Relaxed point defects in In2TeSe (P-6m2)

Each is one defect in a periodic cell, named by the atoms that it adds and removes. Nearby atoms may have rearranged, and its site needn't be the most stable one. Unless it was free, the lattice is the bulk crystal's, which may come from another functional.

In in place of one Se atom (In29Se13Te14, charge +1), relaxed in HSE06:
56
Lattice="8.3389 7.2217 0 -2.0847 10.8325 0 0 0 17.249" pbc="T T T"
In 8.205 7.264 1.296
In 6.17 10.863 1.435
In 1.962 3.716 1.46
In 4.104 7.228 1.453
In -0.019 7.273 1.468
In 2.041 10.814 1.465
In 4.027 14.476 1.462
Te 4.056 4.84 2.943
Te -0.129 4.869 2.92
Te 2.039 8.445 2.947
Te 6.198 8.439 2.893
Te -0.161 12.031 2.852
Te 4.09 12.076 2.904
Te 6.17 15.75 2.889
In -1.608 10.59 5.202
Se 0.139 7.057 6.004
Se 4.115 7.186 6.003
Se 2.297 10.894 5.981
Se 6.22 10.878 5.978
Se 2.042 3.384 6.05
Se 4.299 14.664 6.085
In 0.259 9.516 7.043
In -0.239 2.198 7.135
In 2.131 5.803 7.205
In 6.304 6.35 7.193
In 4.231 9.601 7.194
In 2.198 13.284 7.175
In 6.313 13.274 7.189
In 0.091 9.611 9.88
In 0.034 2.337 9.963
In 2.165 5.954 9.984
In 6.366 6.068 10.013
In 4.239 9.598 9.98
In 2.169 13.239 9.963
In 6.333 13.221 9.971
Se 2.116 3.539 11.127
Se 0.087 7.222 11.101
Se 2.144 10.821 11.106
Se 4.245 14.473 11.114
Se 4.224 7.195 11.163
Se -1.943 10.789 11.174
Se 6.312 10.815 11.151
Te 6.145 8.455 14.42
Te -0.047 12.069 14.446
Te 6.19 15.63 14.431
Te -0.068 4.838 14.503
Te 4.099 4.828 14.498
Te 2.011 8.444 14.486
Te 4.087 12.069 14.517
In 8.26 7.237 15.785
In 2.022 3.612 15.925
In 4.11 7.244 15.92
In -0.07 7.255 15.931
In 2.003 10.846 15.93
In 6.19 10.831 15.911
In 4.126 14.489 15.93

In in place of one Se atom (In29Se13Te14, atomic moments summing to 0.5 μB), relaxed in HSE06:
56
Lattice="8.3389 7.2217 0 -2.0847 10.8325 0 0 0 17.249" pbc="T T T"
In 6.212 10.79 1.448
In 4.139 14.419 1.448
In 6.204 18.009 1.4
In 2.024 3.575 1.475
In -0.028 7.202 1.452
In 4.138 7.186 1.461
In 2.03 10.788 1.464
Te -0.066 4.791 2.895
Te 4.123 4.774 2.892
Te 2.046 8.389 2.911
Te 6.237 8.376 2.923
Te -0.101 11.974 2.94
Te 4.114 12.004 2.88
Te 6.214 15.637 2.917
In 0.128 0.139 5.777
Se 2.208 3.714 6.02
Se 0.06 7.032 6.014
Se 4.125 7.29 6.032
Se 2.161 10.836 6.012
Se 6.153 11.016 5.983
Se 4.132 14.422 6.021
In -0.043 2.628 7.011
In 0.068 9.475 7.009
In 6.182 5.999 7.122
In 4.216 9.678 7.218
In 2.087 13.209 7.222
In 6.234 13.319 7.247
In 2.149 6.017 7.288
In 0.052 9.628 9.848
In 0.017 2.508 9.851
In 6.302 6.074 9.954
In 4.205 9.672 10.002
In 2.102 13.263 10.008
In 6.284 13.285 10.03
In 2.12 6.048 10.063
Se 0.063 0.071 11.033
Se 2.088 10.84 11.143
Se 2.09 3.622 11.174
Se 0.024 7.279 11.186
Se 4.225 7.262 11.179
Se 6.283 10.872 11.172
Se 4.179 14.508 11.159
Te 6.209 8.389 14.447
Te -0.041 12.014 14.448
Te -0.037 4.779 14.503
Te 4.122 4.785 14.515
Te 2.05 8.4 14.489
Te 4.121 12.002 14.508
Te 6.222 15.611 14.452
In 2.049 3.555 15.943
In -0.035 7.2 15.923
In 4.149 7.208 15.932
In 2.02 10.81 15.93
In 6.222 10.774 15.921
In 4.158 14.425 15.925
In 6.223 18.024 15.876

In in place of one Se atom (In29Se13Te14, charge -1), relaxed in HSE06:
56
Lattice="8.3389 7.2217 0 -2.0847 10.8325 0 0 0 17.249" pbc="T T T"
In -0.036 7.207 1.448
In 4.144 7.204 1.449
In 8.302 7.189 1.429
In 2.037 10.812 1.439
In 6.22 10.795 1.439
In 4.154 14.424 1.444
In 2.04 3.57 1.463
Te -0.05 4.792 2.886
Te 4.134 4.788 2.877
Te 2.044 8.408 2.889
Te 6.23 8.392 2.92
Te -0.066 11.99 2.931
Te 4.124 12.007 2.872
Te 6.219 15.638 2.928
In 0.046 0.062 5.981
Se 2.28 3.767 6.039
Se 4.029 7.337 6.011
Se 2.249 10.821 6.021
Se 6.223 11.002 6.041
Se 4.099 14.347 6.027
Se 0.056 7.06 6.051
In 6.15 6.012 6.948
In 0.086 2.603 6.998
In 0.131 9.551 6.992
In 2.144 6.055 7.328
In 4.273 9.67 7.257
In 2.092 13.178 7.256
In 6.233 13.33 7.26
In 0.036 2.51 9.839
In 6.211 6.038 9.804
In 0.066 9.622 9.833
In 4.205 9.656 10.044
In 2.106 13.252 10.043
In 6.265 13.288 10.043
In 2.117 6.05 10.102
Se 0.011 0.034 10.956
Se 2.1 3.619 11.213
Se 0.008 7.274 11.208
Se 4.217 7.256 11.22
Se 2.092 10.833 11.185
Se 6.294 10.87 11.186
Se 4.17 14.512 11.175
Te 6.222 8.391 14.448
Te -0.046 12.014 14.445
Te 6.224 15.623 14.447
Te -0.03 4.786 14.487
Te 4.129 4.786 14.503
Te 2.048 8.399 14.478
Te 4.135 12.01 14.479
In 2.053 3.562 15.934
In -0.038 7.202 15.92
In 4.152 7.21 15.922
In 2.037 10.818 15.909
In 6.227 10.786 15.912
In 4.165 14.425 15.918
In 6.227 18.024 15.899

In in place of one Se atom (In29Se13Te14, charge -3), relaxed in HSE06:
56
Lattice="8.3389 7.2217 0 -2.0847 10.8325 0 0 0 17.249" pbc="T T T"
In 2.088 3.588 1.368
In -0.04 7.198 1.376
In 8.323 7.22 1.432
In 4.184 7.29 1.374
In 6.194 10.743 1.386
In 2.053 10.86 1.411
In 4.196 14.436 1.383
Te -0.04 4.778 2.785
Te 4.156 4.831 2.776
Te 2.042 8.411 2.815
Te 4.162 12.037 2.841
Te 6.261 8.391 2.948
Te -0.041 12.04 2.901
Te 6.243 15.64 2.881
In 0.009 0.064 5.317
Se 2.228 3.713 6.133
Se 0.019 7.09 6.141
Se 4.056 7.304 6.128
Se 2.156 10.825 6.125
Se 4.146 14.39 6.134
Se 6.242 10.908 6.151
In 6.401 6.162 7.016
In -0.169 9.695 7.014
In 0.087 2.251 7.056
In 4.205 9.667 7.296
In 2.114 13.211 7.296
In 6.239 13.258 7.307
In 2.109 6.035 7.354
In 0.054 2.465 9.914
In 6.237 6.007 9.882
In 0.018 9.595 9.878
In 2.117 6.029 10.13
In 4.169 9.652 10.082
In 2.125 13.248 10.087
In 6.269 13.229 10.093
Se -2.076 10.839 11.104
Se 2.069 10.838 11.234
Se 2.152 3.628 11.291
Se 0.003 7.209 11.271
Se 4.187 7.263 11.266
Se 6.256 10.83 11.251
Se 4.196 14.444 11.263
Te -0.031 4.801 14.399
Te 4.16 4.788 14.379
Te 2.065 8.429 14.396
Te 6.236 8.399 14.406
Te -0.03 12.006 14.437
Te 4.144 12.029 14.396
Te 6.239 15.664 14.422
In 2.076 3.612 15.846
In 4.143 7.194 15.848
In -0.004 7.213 15.851
In 8.31 7.225 15.899
In 2.089 10.823 15.88
In 6.23 10.812 15.858
In 4.166 14.433 15.857

In in place of one Se atom (In29Se13Te14, charge -2, atomic moments summing to 0.5 μB), relaxed in HSE06:
56
Lattice="8.3389 7.2217 0 -2.0847 10.8325 0 0 0 17.249" pbc="T T T"
In 2.053 3.565 1.436
In -0.045 7.196 1.432
In 4.142 7.221 1.425
In 8.301 7.191 1.444
In 2.03 10.826 1.433
In 6.203 10.776 1.428
In 4.163 14.42 1.433
Te 4.134 4.795 2.848
Te -0.05 4.78 2.857
Te 2.036 8.403 2.867
Te 6.224 8.386 2.925
Te -0.068 12 2.934
Te 4.127 12.008 2.869
Te 6.219 15.629 2.92
In 0.028 0.071 5.564
Se 2.26 3.757 6.086
Se 0.043 7.085 6.092
Se 4.044 7.334 6.068
Se 2.208 10.838 6.072
Se 6.236 10.968 6.094
Se 4.128 14.377 6.077
In 0.093 2.427 7.009
In 6.285 6.1 6.969
In -0.026 9.642 6.989
In 2.13 6.061 7.34
In 4.243 9.682 7.274
In 2.108 13.209 7.274
In 6.243 13.305 7.28
In 6.238 6.042 9.834
In 0.049 9.625 9.844
In 0.049 2.492 9.863
In 2.126 6.054 10.114
In 4.198 9.669 10.06
In 2.125 13.264 10.062
In 6.275 13.271 10.065
Se 0.019 0.033 11.03
Se 2.128 3.632 11.241
Se 0.013 7.257 11.233
Se 4.214 7.271 11.24
Se 2.088 10.848 11.205
Se 6.289 10.861 11.215
Se 4.192 14.498 11.212
Te 6.223 8.385 14.444
Te -0.039 4.782 14.463
Te 4.137 4.776 14.461
Te 2.048 8.399 14.454
Te -0.047 12.003 14.451
Te 4.134 12.012 14.452
Te 6.222 15.63 14.453
In 2.056 3.574 15.91
In -0.03 7.196 15.906
In 4.141 7.192 15.9
In 8.307 7.197 15.913
In 2.054 10.811 15.903
In 6.219 10.788 15.901
In 4.156 14.417 15.909

Te in place of one Se atom (In28Se13Te15, charge -2), relaxed in r2SCAN+rVV10:
56
Lattice="8.3389 7.2217 0 -2.0847 10.8325 0 0 0 17.249" pbc="T T T"
In 2.071 3.634 1.334
In -0.014 7.213 1.4
In 4.166 7.231 1.4
In 8.313 7.249 1.359
In 2.101 10.86 1.383
In 6.242 10.865 1.384
In 4.151 14.46 1.388
Te 4.133 4.818 2.849
Te 2.068 8.445 2.839
Te -0.013 12.061 2.801
Te 6.228 15.668 2.824
Te 0 4.797 2.851
Te 6.235 8.449 2.852
Te 4.166 12.067 2.867
Se 0.017 6.924 5.779
Se 2.287 10.863 5.877
Te -1.82 10.618 6.039
Se 2.166 3.494 6.083
Se 4.223 7.136 6.08
Se 6.371 10.7 6.093
Se 4.204 14.373 6.101
In 2.071 5.938 7.168
In 4.209 9.585 7.208
In 6.353 13.148 7.183
In 0.129 2.277 7.332
In 6.325 5.936 7.292
In 2.151 13.105 7.267
In 0.642 9.169 7.392
In 1.947 6.123 9.947
In 4.14 9.68 10.003
In -0.134 10.067 10.029
In 6.305 13.305 9.983
In -0.008 2.367 10.117
In 6.196 6.069 10.08
In 2.093 13.208 10.059
Se 2.092 3.654 11.179
Se 4.044 7.249 11.151
Se -0.047 7.371 11.151
Se 6.255 10.908 11.181
Se 4.182 14.456 11.182
Se 2.214 10.884 11.338
Se 8.014 7.332 11.52
Te -0.044 4.836 14.385
Te 4.161 4.853 14.388
Te 2.045 8.44 14.416
Te 6.184 8.455 14.373
Te -0.028 12.049 14.384
Te 4.143 12.076 14.404
Te 6.226 15.652 14.401
In 2.071 3.641 15.812
In 8.287 7.248 15.825
In -0.026 7.223 15.874
In 4.144 7.253 15.878
In 6.222 10.838 15.866
In 2.071 10.862 15.856
In 4.149 14.467 15.873

Te in place of one Se atom (In64Se31Te33), relaxed in r2SCAN+rVV10:
128
Lattice="16.6778 0 0 8.3389 14.4434 0 0 0 17.249" pbc="T T T"
In 16.673 -0.001 1.38
In 6.25 3.609 1.378
In 10.419 3.61 1.379
In 14.587 3.625 1.369
In 18.76 3.627 1.368
In 8.335 7.219 1.379
In 12.504 7.221 1.379
In 16.673 7.22 1.379
In 20.843 7.221 1.378
In 10.431 10.823 1.37
In 14.586 10.832 1.38
In 18.758 10.831 1.379
In 22.916 10.823 1.37
In 12.518 14.435 1.369
In 16.673 14.442 1.378
In 20.83 14.437 1.369
Te 2.097 1.215 2.809
Te 6.25 1.203 2.838
Te 10.417 1.203 2.836
Te 14.573 1.215 2.812
Te 4.167 4.816 2.836
Te 8.334 4.814 2.837
Te 12.502 4.815 2.837
Te 16.673 4.813 2.838
Te 6.25 8.424 2.836
Te 10.419 8.423 2.838
Te 14.588 8.425 2.838
Te 18.757 8.424 2.837
Te 8.335 12.017 2.813
Te 12.501 12.038 2.84
Te 16.672 12.035 2.837
Te 20.842 12.037 2.838
Te 0.01 0.001 5.882
Se 8.346 0.003 6.039
Se 12.477 0.002 6.044
Se 2.111 3.647 6.046
Se 6.266 3.609 6.044
Se 10.433 3.615 6.044
Se 14.589 3.651 6.045
Se 4.178 7.223 6.04
Se 8.343 7.219 6.044
Se 12.515 7.222 6.04
Se 16.688 7.228 6.049
Se 6.237 10.803 6.046
Se 10.45 10.801 6.046
Se 14.602 10.829 6.049
Se 18.766 10.834 6.048
Se 12.557 14.438 6.047
In 4.181 2.407 7.23
In 8.351 2.407 7.229
In 12.519 2.413 7.229
In 16.688 2.499 7.244
In 6.259 6.016 7.229
In 10.432 6.022 7.23
In 14.598 6.042 7.241
In 18.779 6.038 7.241
In 8.343 9.626 7.229
In 12.528 9.614 7.24
In 16.687 9.631 7.237
In 20.839 9.616 7.24
In 10.51 13.194 7.244
In 14.624 13.233 7.241
In 18.751 13.239 7.239
In 22.862 13.198 7.24
In 4.18 2.405 10.024
In 8.347 2.408 10.023
In 12.517 2.412 10.023
In 16.688 2.435 10.029
In 6.26 6.019 10.023
In 10.431 6.02 10.023
In 14.601 6.023 10.033
In 18.77 6.021 10.033
In 8.342 9.628 10.023
In 12.516 9.629 10.032
In 16.685 9.631 10.031
In 20.852 9.629 10.032
In 10.454 13.225 10.03
In 14.603 13.239 10.033
In 18.77 13.241 10.031
In 22.917 13.228 10.026
Se 0.007 0.002 11.165
Se 4.185 0.006 11.222
Se 8.346 0.004 11.214
Se 12.508 0.011 11.218
Se 2.105 3.617 11.22
Se 6.263 3.613 11.208
Se 10.43 3.614 11.208
Se 14.592 3.619 11.221
Se 4.178 7.223 11.215
Se 8.344 7.222 11.208
Se 12.512 7.223 11.215
Se 16.685 7.226 11.219
Se 6.259 10.825 11.221
Se 10.426 10.821 11.221
Se 14.6 10.833 11.219
Se 18.767 10.836 11.217
Te 2.08 1.202 14.401
Te 6.254 1.205 14.398
Te 10.419 1.206 14.397
Te 14.592 1.202 14.401
Te 4.171 4.815 14.398
Te 8.337 4.814 14.399
Te 12.503 4.815 14.398
Te 16.674 4.817 14.395
Te 6.252 8.423 14.399
Te 10.421 8.423 14.399
Te 14.59 8.425 14.401
Te 18.761 8.425 14.4
Te 8.336 12.038 14.399
Te 12.507 12.034 14.396
Te 16.675 12.036 14.4
Te 20.843 12.034 14.394
In 18.76 3.614 15.849
In 12.508 14.442 15.85
In 20.841 14.441 15.85
In 8.336 0 15.857
In 16.674 -0.001 15.859
In 6.253 3.611 15.857
In 10.42 3.611 15.858
In 14.59 3.613 15.85
In 8.336 7.22 15.858
In 12.505 7.221 15.857
In 16.675 7.221 15.857
In 20.845 7.221 15.857
In 10.422 10.831 15.851
In 14.59 10.832 15.857
In 18.76 10.832 15.857
In 22.927 10.831 15.851

Te in place of one Se atom (In28Se13Te15, charge -2), relaxed in HSE06:
56
Lattice="8.3389 7.2217 0 -2.0847 10.8325 0 0 0 17.249" pbc="T T T"
In 2.072 3.623 1.333
In -0.018 7.219 1.4
In 4.158 7.23 1.401
In 8.314 7.245 1.357
In 2.086 10.854 1.38
In 6.243 10.856 1.38
In 4.154 14.463 1.389
Te -0.001 4.8 2.827
Te 4.129 4.814 2.831
Te 2.06 8.446 2.831
Te 6.236 8.443 2.836
Te -0.023 12.054 2.799
Te 4.158 12.055 2.84
Te 6.232 15.679 2.825
Se 0.016 6.906 5.778
Se 2.303 10.872 5.883
Te -1.819 10.618 6.034
Se 2.167 3.49 6.1
Se 4.22 7.134 6.092
Se 6.373 10.692 6.113
Se 4.208 14.381 6.12
In 2.066 5.938 7.169
In 4.211 9.583 7.209
In 6.357 13.143 7.18
In 0.133 2.269 7.333
In 6.33 5.945 7.292
In 2.156 13.107 7.267
In 0.658 9.162 7.393
In 1.949 6.123 9.948
In 4.15 9.682 10.005
In -0.126 10.091 10.041
In 6.301 13.299 9.977
In -0.004 2.368 10.12
In 6.188 6.071 10.081
In 2.101 13.207 10.059
Se 4.04 7.253 11.143
Se -0.055 7.365 11.126
Se 2.1 3.649 11.165
Se 6.263 10.91 11.172
Se 4.185 14.458 11.173
Se 2.244 10.896 11.339
Se 7.983 7.348 11.513
Te -0.055 4.837 14.398
Te 4.159 4.859 14.402
Te 2.042 8.439 14.429
Te 6.189 8.458 14.392
Te -0.032 12.043 14.399
Te 4.146 12.075 14.415
Te 6.224 15.656 14.412
In 2.067 3.641 15.81
In 8.286 7.247 15.827
In -0.031 7.226 15.875
In 4.143 7.255 15.88
In 6.219 10.842 15.866
In 2.072 10.86 15.854
In 4.145 14.47 15.871

Se in place of one Te atom (In28Se15Te13, charge +2), relaxed in r2SCAN+rVV10:
56
Lattice="8.3389 7.2217 0 -2.0847 10.8325 0 0 0 17.249" pbc="T T T"
In -0.009 0.055 1.339
In 2.014 3.585 1.335
In 1.995 10.891 1.335
In -0.052 7.236 1.413
In 4.101 7.236 1.434
In 6.166 10.846 1.398
In 4.115 14.529 1.431
Se -0.054 12.06 2.512
Te -0.057 4.799 2.833
Te 6.228 8.424 2.849
Te 2.008 8.506 2.841
Te 4.069 12.084 2.824
Te 4.033 4.799 2.878
Te 6.221 15.737 2.874
Se 0.739 0.68 5.787
Se 2.007 2.756 5.766
Se 4.154 7.148 6.01
Se -0.039 7.32 5.981
Se 2.367 10.705 5.996
Se 6.321 10.841 5.986
Se 4.146 14.415 5.972
In 0.215 9.75 7.199
In 2.181 13.029 7.221
In 6.252 13.256 7.206
In 4.367 9.557 7.279
In 5.906 5.754 7.406
In 1.988 6.354 7.353
In -0.129 2.602 7.487
In 0.082 9.629 10.005
In 2.148 13.188 10.028
In 6.293 13.207 10.018
In 4.264 9.61 10.075
In 2.112 5.96 10.168
In 6.318 5.985 10.187
In 0.026 2.423 10.252
Se 0.017 7.23 11.194
Se -2.011 10.794 11.243
Se 2.149 10.799 11.218
Se 4.208 14.386 11.236
Se 2.18 3.574 11.279
Se 4.202 7.201 11.252
Se 6.27 10.861 11.322
Te -0.082 4.855 14.411
Te 4.116 4.855 14.414
Te 2.017 8.431 14.407
Te 6.157 8.45 14.418
Te -0.07 12.065 14.363
Te 4.103 12.092 14.422
Te 6.186 15.657 14.405
In 2.023 3.638 15.818
In 8.282 7.248 15.818
In 2.019 10.855 15.818
In 4.096 7.24 15.901
In -0.063 7.256 15.881
In 6.186 10.86 15.868
In 4.108 14.49 15.897

Se in place of one Te atom (In28Se15Te13, charge -2), relaxed in r2SCAN+rVV10:
56
Lattice="8.3389 7.2217 0 -2.0847 10.8325 0 0 0 17.249" pbc="T T T"
In 2.005 10.928 1.341
In 0.047 0.086 1.43
In 2.044 3.579 1.377
In 0.004 7.235 1.409
In 4.125 7.236 1.412
In 6.17 10.853 1.375
In 4.12 14.518 1.44
Se -0.006 12.082 2.643
Te -0.053 4.793 2.829
Te 2.049 8.538 2.826
Te 4.057 4.832 2.887
Te 6.233 8.453 2.86
Te 4.089 12.075 2.85
Te 6.255 15.703 2.859
Se 3.883 14.504 5.728
Se 0.241 7.249 5.88
Se 2.006 3.584 6.099
Se 4.248 7.278 6.087
Se 2.136 10.824 6.064
Se -2.035 10.858 6.075
Se 6.242 11.028 6.139
In 6.323 5.913 7.137
In 2.144 6.03 7.223
In 0.052 9.563 7.182
In 2.08 13.254 7.175
In 6.223 13.794 7.234
In -0.112 2.49 7.292
In 4.268 9.693 7.269
In 6.369 5.792 9.922
In 2.12 5.945 10.024
In 0.08 9.486 9.973
In 6.578 12.872 9.961
In 2.211 13.17 9.97
In -0.026 2.291 10.082
In 4.284 9.506 10.069
Se 4.319 14.276 11.136
Se 2.144 3.499 11.151
Se 4.277 7.048 11.152
Se -2.022 10.66 11.152
Se 2.151 10.763 11.15
Se 0.155 7.208 11.312
Se 6.278 10.506 11.496
Te -0.044 4.852 14.427
Te 4.123 4.855 14.415
Te 6.222 8.412 14.417
Te 2.059 8.464 14.397
Te -0.072 12.066 14.351
Te 4.125 12.106 14.389
Te 6.217 15.677 14.444
In 2.052 3.616 15.849
In 6.193 10.846 15.843
In 2.034 10.896 15.816
In -0.01 7.265 15.88
In 4.131 7.268 15.894
In 8.322 7.26 15.903
In 4.123 14.493 15.903

Se in place of one Te atom (In64Se33Te31), relaxed in r2SCAN+rVV10:
128
Lattice="16.6778 0 0 8.3389 14.4434 0 0 0 17.249" pbc="T T T"
In 8.241 0.034 1.412
In 12.46 0.015 1.4
In 4.029 0.075 1.401
In 16.672 0.058 1.387
In 6.187 3.647 1.391
In 10.354 3.635 1.391
In 14.513 3.629 1.382
In 18.689 3.569 1.386
In 8.294 7.247 1.39
In 12.45 7.245 1.392
In 16.623 7.227 1.401
In 20.78 7.232 1.401
In 10.369 10.86 1.394
In 14.52 10.88 1.41
In 18.696 10.854 1.4
In 22.887 10.868 1.403
Se 2.002 1.24 2.641
Te 10.361 1.225 2.843
Te 14.57 1.23 2.845
Te 4.086 4.809 2.845
Te 12.439 4.84 2.848
Te 16.622 4.8 2.841
Te 6.204 8.444 2.845
Te 14.535 8.455 2.848
Te 8.304 12.092 2.847
Te 6.141 1.241 2.855
Te 8.274 4.844 2.851
Te 18.702 8.449 2.854
Te 10.374 8.456 2.853
Te 20.786 12.05 2.854
Te 12.432 12.104 2.852
Te 16.619 12.068 2.86
Se 0.024 0.004 6.027
Se 4.177 0.002 6.036
Se 8.351 0.001 6.041
Se 12.524 0.001 6.039
Se 2.098 3.598 6.03
Se 6.268 3.613 6.043
Se 10.437 3.611 6.04
Se 14.606 3.608 6.041
Se 4.184 7.22 6.038
Se 8.352 7.222 6.04
Se 12.52 7.218 6.04
Se 16.689 7.216 6.038
Se 6.27 10.832 6.039
Se 10.438 10.831 6.043
Se 14.604 10.831 6.041
Se 18.774 10.831 6.039
In 4.184 2.406 7.225
In 8.354 2.407 7.227
In 12.523 2.406 7.226
In 16.695 2.403 7.222
In 6.269 6.019 7.226
In 10.436 6.017 7.227
In 14.606 6.014 7.226
In 18.777 6.006 7.216
In 8.354 9.627 7.226
In 12.522 9.625 7.227
In 16.691 9.624 7.223
In 20.861 9.628 7.223
In 10.439 13.24 7.226
In 14.603 13.241 7.223
In 18.778 13.239 7.224
In 22.957 13.244 7.217
In 4.183 2.406 10.018
In 8.351 2.405 10.019
In 12.52 2.405 10.018
In 16.693 2.406 10.014
In 6.266 6.017 10.019
In 10.435 6.016 10.019
In 14.605 6.016 10.018
In 18.775 6.013 10.011
In 8.351 9.628 10.019
In 12.521 9.627 10.02
In 16.689 9.627 10.017
In 20.859 9.628 10.016
In 10.439 13.238 10.019
In 14.606 13.238 10.017
In 18.774 13.238 10.017
In 22.947 13.24 10.012
Se 0.012 0 11.201
Se 4.183 0.001 11.205
Se 8.349 -0.001 11.205
Se 2.097 3.611 11.204
Se 6.265 3.611 11.205
Se 10.435 3.61 11.205
Se 14.606 3.609 11.201
Se 4.177 7.221 11.201
Se 8.349 7.222 11.205
Se 12.52 7.221 11.205
Se 16.691 7.22 11.201
Se 6.264 10.835 11.201
Se 10.435 10.832 11.206
Se 14.605 10.832 11.205
Se 18.772 10.832 11.203
Se 20.86 14.441 11.201
Te 2.033 1.223 14.375
Te 6.198 1.227 14.428
Te 10.368 1.218 14.424
Te 14.539 1.214 14.409
Te 4.109 4.836 14.416
Te 8.289 4.832 14.415
Te 12.456 4.835 14.409
Te 16.623 4.837 14.411
Te 6.205 8.445 14.421
Te 10.381 8.449 14.415
Te 18.712 8.445 14.425
Te 14.547 8.453 14.426
Te 8.29 12.058 14.417
Te 12.463 12.069 14.429
Te 16.625 12.062 14.437
Te 20.798 12.051 14.421
In 4.097 0.038 15.877
In 8.278 0.028 15.89
In 12.456 0.016 15.876
In 16.637 0.03 15.86
In 6.196 3.639 15.871
In 10.372 3.63 15.87
In 14.536 3.624 15.859
In 18.701 3.613 15.858
In 8.294 7.241 15.869
In 12.46 7.24 15.871
In 16.626 7.238 15.879
In 20.796 7.239 15.878
In 10.374 10.856 15.873
In 14.536 10.857 15.889
In 18.711 10.852 15.882
In 22.885 10.853 15.879

Se in place of one Te atom (In28Se15Te13, charge +2), relaxed in HSE06:
56
Lattice="8.3389 7.2217 0 -2.0847 10.8325 0 0 0 17.249" pbc="T T T"
In -0.009 0.053 1.341
In 2.011 3.582 1.338
In 1.991 10.892 1.339
In -0.049 7.23 1.414
In 4.098 7.24 1.432
In 6.164 10.85 1.399
In 4.117 14.522 1.43
Se -0.059 12.061 2.517
Te -0.062 4.796 2.829
Te 6.224 8.429 2.832
Te 2.006 8.505 2.836
Te 4.067 12.084 2.819
Te 4.038 4.804 2.857
Te 6.223 15.726 2.855
Se 0.763 0.677 5.8
Se 2.014 2.73 5.783
Se 4.154 7.158 6.018
Se -0.04 7.325 5.989
Se 2.362 10.712 5.99
Se 6.314 10.84 6
Se 4.147 14.405 5.979
In 0.231 9.747 7.201
In 2.19 13.02 7.225
In 6.256 13.256 7.209
In 4.354 9.567 7.28
In 5.87 5.728 7.413
In 1.992 6.405 7.368
In -0.127 2.599 7.481
In 0.081 9.635 10.004
In 2.145 13.188 10.03
In 6.296 13.208 10.02
In 4.271 9.608 10.078
In 2.112 5.954 10.174
In 6.327 5.995 10.189
In 0.022 2.426 10.252
Se 0.021 7.235 11.177
Se 4.202 7.195 11.237
Se -2.005 10.801 11.24
Se 2.153 10.798 11.201
Se 4.208 14.394 11.214
Se 2.176 3.57 11.274
Se 6.272 10.865 11.319
Te -0.087 4.853 14.416
Te 4.118 4.856 14.421
Te 2.016 8.426 14.417
Te 6.154 8.451 14.418
Te -0.073 12.064 14.368
Te 4.109 12.093 14.432
Te 6.181 15.656 14.413
In 2.023 3.637 15.817
In 8.275 7.247 15.816
In 2.021 10.854 15.816
In 4.099 7.242 15.899
In -0.068 7.252 15.881
In 6.187 10.855 15.868
In 4.109 14.491 15.897

Se in place of one Te atom (In28Se15Te13, charge -2), relaxed in HSE06:
56
Lattice="8.3389 7.2217 0 -2.0847 10.8325 0 0 0 17.249" pbc="T T T"
In 2.004 10.923 1.345
In 0.04 0.076 1.428
In 2.042 3.582 1.374
In -0.004 7.235 1.41
In 4.122 7.241 1.416
In 6.167 10.854 1.373
In 4.122 14.52 1.438
Se -0.013 12.082 2.619
Te -0.058 4.796 2.818
Te 2.042 8.531 2.826
Te 6.229 8.453 2.843
Te 4.088 12.082 2.836
Te 4.066 4.831 2.872
Te 6.247 15.699 2.851
Se 3.848 14.52 5.724
Se 0.274 7.267 5.872
Se 1.999 3.594 6.111
Se 4.257 7.281 6.09
Se 2.144 10.823 6.08
Se -2.039 10.851 6.096
Se 6.238 11.028 6.161
In 6.316 5.91 7.136
In 2.155 6.039 7.218
In 0.056 9.563 7.181
In 2.071 13.259 7.17
In 6.23 13.829 7.221
In -0.113 2.49 7.289
In 4.271 9.687 7.276
In 6.376 5.792 9.923
In 2.123 5.94 10.02
In 0.087 9.488 9.973
In 6.59 12.857 9.965
In 2.208 13.175 9.965
In -0.029 2.291 10.08
In 4.288 9.505 10.075
Se 2.139 3.495 11.142
Se 4.277 7.046 11.133
Se -2.014 10.663 11.139
Se 2.153 10.771 11.137
Se 4.312 14.278 11.121
Se 0.172 7.215 11.302
Se 6.282 10.473 11.505
Te -0.046 4.846 14.427
Te 4.121 4.852 14.435
Te 6.226 8.419 14.435
Te 2.053 8.457 14.418
Te -0.075 12.06 14.359
Te 4.129 12.105 14.409
Te 6.215 15.68 14.458
In 2.047 3.608 15.849
In 6.198 10.848 15.845
In 2.031 10.896 15.819
In -0.018 7.254 15.882
In 4.134 7.262 15.899
In 8.325 7.26 15.904
In 4.125 14.49 15.906

One interstitial In atom (In29Se14Te14, charge +2, atomic moments summing to 0.7 μB), relaxed in HSE06:
57
Lattice="8.3389 7.2217 0 -2.0847 10.8325 0 0 0 17.249" pbc="T T T"
In 2.009 3.677 1.222
In 2.042 10.765 1.208
In 4.226 14.497 1.216
In 8.184 7.14 1.27
In 4.135 7.418 1.272
In 6.427 10.76 1.263
In -0.02 7.229 1.363
Te 4.154 4.868 2.606
Te -0.058 12.046 2.605
Te 4.186 12.015 2.561
Te 0.008 4.824 2.829
Te 6.233 8.434 2.82
Te 2.043 8.465 2.818
Te 6.218 15.645 2.819
In 2.106 13.232 4.368
Se 0.019 7.215 6.087
Se 4.184 7.238 6.074
Se 6.295 10.811 6.068
Se 6.24 18.03 6.082
Se 2.177 3.555 6.264
Se 2.09 10.915 6.262
Se 4.098 14.376 6.271
In -0.014 2.348 7.305
In 2.121 6.073 7.297
In 6.241 6.058 7.303
In -0.049 9.598 7.301
In 4.247 9.62 7.296
In 6.328 13.177 7.298
In 2.096 13.223 7.679
In 0.015 2.397 10.105
In 2.103 6.014 10.093
In 6.273 6.012 10.101
In 0.016 9.62 10.098
In 4.192 9.622 10.095
In 6.28 13.225 10.097
In 2.105 13.231 10.415
Se 0.015 7.215 11.247
Se 4.182 7.214 11.248
Se 2.037 3.645 11.332
Se -2.068 10.824 11.256
Se 2.099 10.751 11.334
Se 6.263 10.824 11.258
Se 4.251 14.472 11.333
Te 4.155 4.836 14.335
Te -0.039 4.867 14.304
Te 2.026 8.382 14.307
Te 6.231 8.424 14.3
Te -0.044 12.045 14.329
Te 4.155 12.024 14.343
Te 6.287 15.644 14.311
In 2.043 3.641 15.713
In 8.307 7.208 15.74
In 4.148 7.253 15.741
In 2.052 10.797 15.702
In 6.271 10.822 15.735
In 4.189 14.461 15.711
In -0.015 7.22 15.833
